Relaxed structures: F-43m ZnTe(110) on Immm CsS(101)

3 cells of ZnTe(110) on 2 of CsS(101), with [1-1-2] along [010]; the film is strained by −1.6% and −2.6% in the plane and +1.6% along its normal. The learned potential PET-MAD placed the film on the substrate, for up to three pairs of terminations. DFT then relaxed up to 6 Å on each side of the interface, with the rest of the substrate held and the rest of the film rigid, and the same atoms of each slab alone.

The interface (20 Cs, 20 S, 27 Te and 27 Zn atoms), relaxed in r2SCAN+rVV10:
94
Lattice="4.2618 5.9651 0 -8.349 5.9651 0 0 0 53.76" pbc="T T F"
Cs -6.675 4.771 6.904
Cs -0.369 4.771 6.904
S 1.467 2.15 8.022
S -3.601 3.867 8.007
S 2.705 3.867 8.007
S -0.577 8.115 8.022
Cs -1.696 1.216 9.175
Cs -3.74 7.181 9.175
Cs -4.605 3.295 11.27
Cs 1.7 3.295 11.27
S -1.478 2.35 12.453
S -4.746 6.602 12.453
S 1.559 6.602 12.453
S -3.522 8.315 12.453
Cs -7.921 5.659 13.629
Cs -1.615 5.659 13.629
Cs -2.521 1.801 15.722
Cs -4.564 7.766 15.722
S 0.61 0.858 16.897
S -2.658 5.11 16.897
S 3.648 5.11 16.897
S -1.434 6.823 16.897
Cs -5.832 4.167 18.072
Cs 0.473 4.167 18.072
Cs -0.432 0.309 20.166
Cs -2.476 6.274 20.166
S -0.569 3.618 21.341
S -5.651 5.331 21.341
S 0.655 5.331 21.341
S -2.613 9.583 21.341
Cs -3.693 2.639 22.225
Cs -5.769 8.626 22.283
Cs -2.322 10.618 24.667
Cs -0.425 4.693 24.821
S -6.759 7.903 25.412
S -5.632 9.674 25.51
S 0.086 8.321 25.622
S -3.243 3.748 26.899
Cs 2.84 6.727 26.933
Cs -3.865 7.357 27.063
Zn -4.232 3.348 28.944
Te 0.639 2.918 29.023
Te -6.511 4.777 28.951
Te -0.759 6.786 28.994
Zn -6.071 7.128 29.844
Zn 1.044 5.259 29.892
Te -2.898 3.873 31.23
Zn -0.69 2.516 31.259
Zn -1.974 6.324 31.255
Zn -3.367 10.306 31.261
Te -4.15 7.812 31.404
Te 2.904 5.931 31.468
Te 0.662 2.895 33.511
Zn -4.146 3.387 33.486
Te -6.312 4.845 33.508
Te -0.7 6.862 33.509
Zn 1.429 5.382 33.572
Zn -5.567 7.344 33.568
Zn -0.681 2.393 35.711
Te -2.811 3.88 35.711
Te 2.814 5.868 35.711
Zn -2.043 6.37 35.711
Te -4.173 7.857 35.711
Zn -3.405 10.346 35.711
Te 0.683 2.886 37.898
Zn -4.174 3.387 37.898
Te -6.304 4.874 37.898
Zn 1.45 5.375 37.898
Te -0.68 6.862 37.898
Zn -5.536 7.364 37.898
Zn -0.681 2.393 40.085
Te -2.811 3.88 40.085
Te 2.814 5.868 40.085
Zn -2.043 6.37 40.085
Te -4.173 7.857 40.085
Zn -3.405 10.346 40.085
Zn -4.192 3.382 42.235
Zn 1.432 5.371 42.235
Zn -5.554 7.359 42.235
Te 0.658 2.879 42.297
Te -6.329 4.868 42.297
Te -0.705 6.856 42.297
Te -2.811 3.885 44.41
Te 2.813 5.874 44.41
Te -4.173 7.862 44.41
Zn -0.661 2.406 44.552
Zn -2.023 6.383 44.552
Zn -3.386 10.36 44.552
Zn 0.992 5.216 46.097
Zn -5.994 7.204 46.097
Zn -0.37 9.193 46.097
Te 0.506 2.827 46.862
Te -6.48 4.815 46.862
Te -0.856 6.804 46.862

The strained slab of F-43m ZnTe(110) alone (27 Te and 27 Zn atoms), relaxed in r2SCAN+rVV10:
54
Lattice="4.2618 5.9651 0 -8.349 5.9651 0 0 0 32" pbc="T T F"
Te 0.506 2.824 7.037
Te -6.48 4.812 7.037
Te -0.856 6.801 7.038
Zn 0.993 5.213 7.801
Zn -5.995 7.202 7.8
Zn -0.37 9.188 7.8
Zn -0.664 2.403 9.347
Zn -2.026 6.379 9.347
Zn -3.388 10.356 9.346
Te -2.813 3.882 9.489
Te 2.812 5.87 9.489
Te -4.176 7.859 9.488
Te 0.655 2.876 11.604
Te -6.331 4.864 11.604
Te -0.708 6.852 11.604
Zn -4.194 3.379 11.661
Zn 1.43 5.367 11.66
Zn -5.556 7.355 11.661
Zn -0.685 2.388 13.812
Te -2.815 3.875 13.812
Te 2.809 5.864 13.812
Zn -2.048 6.365 13.812
Te -4.178 7.852 13.812
Zn -3.41 10.342 13.812
Te 0.678 2.881 15.999
Zn -4.179 3.382 15.999
Te -6.309 4.87 15.999
Zn 1.446 5.371 15.999
Te -0.685 6.858 15.999
Zn -5.541 7.359 15.999
Zn -0.685 2.388 18.186
Te -2.815 3.875 18.186
Te 2.809 5.864 18.186
Zn -2.048 6.365 18.186
Te -4.178 7.852 18.186
Zn -3.41 10.342 18.186
Zn -4.197 3.378 20.336
Zn 1.428 5.366 20.336
Zn -5.559 7.355 20.336
Te 0.653 2.875 20.398
Te -6.334 4.863 20.398
Te -0.71 6.851 20.398
Te -2.816 3.881 22.511
Te 2.808 5.869 22.511
Te -4.178 7.858 22.511
Zn -0.666 2.402 22.653
Zn -2.028 6.378 22.653
Zn -3.391 10.355 22.653
Zn 0.987 5.212 24.198
Zn -5.999 7.2 24.198
Zn -0.375 9.188 24.198
Te 0.502 2.822 24.963
Te -6.485 4.811 24.963
Te -0.861 6.799 24.963
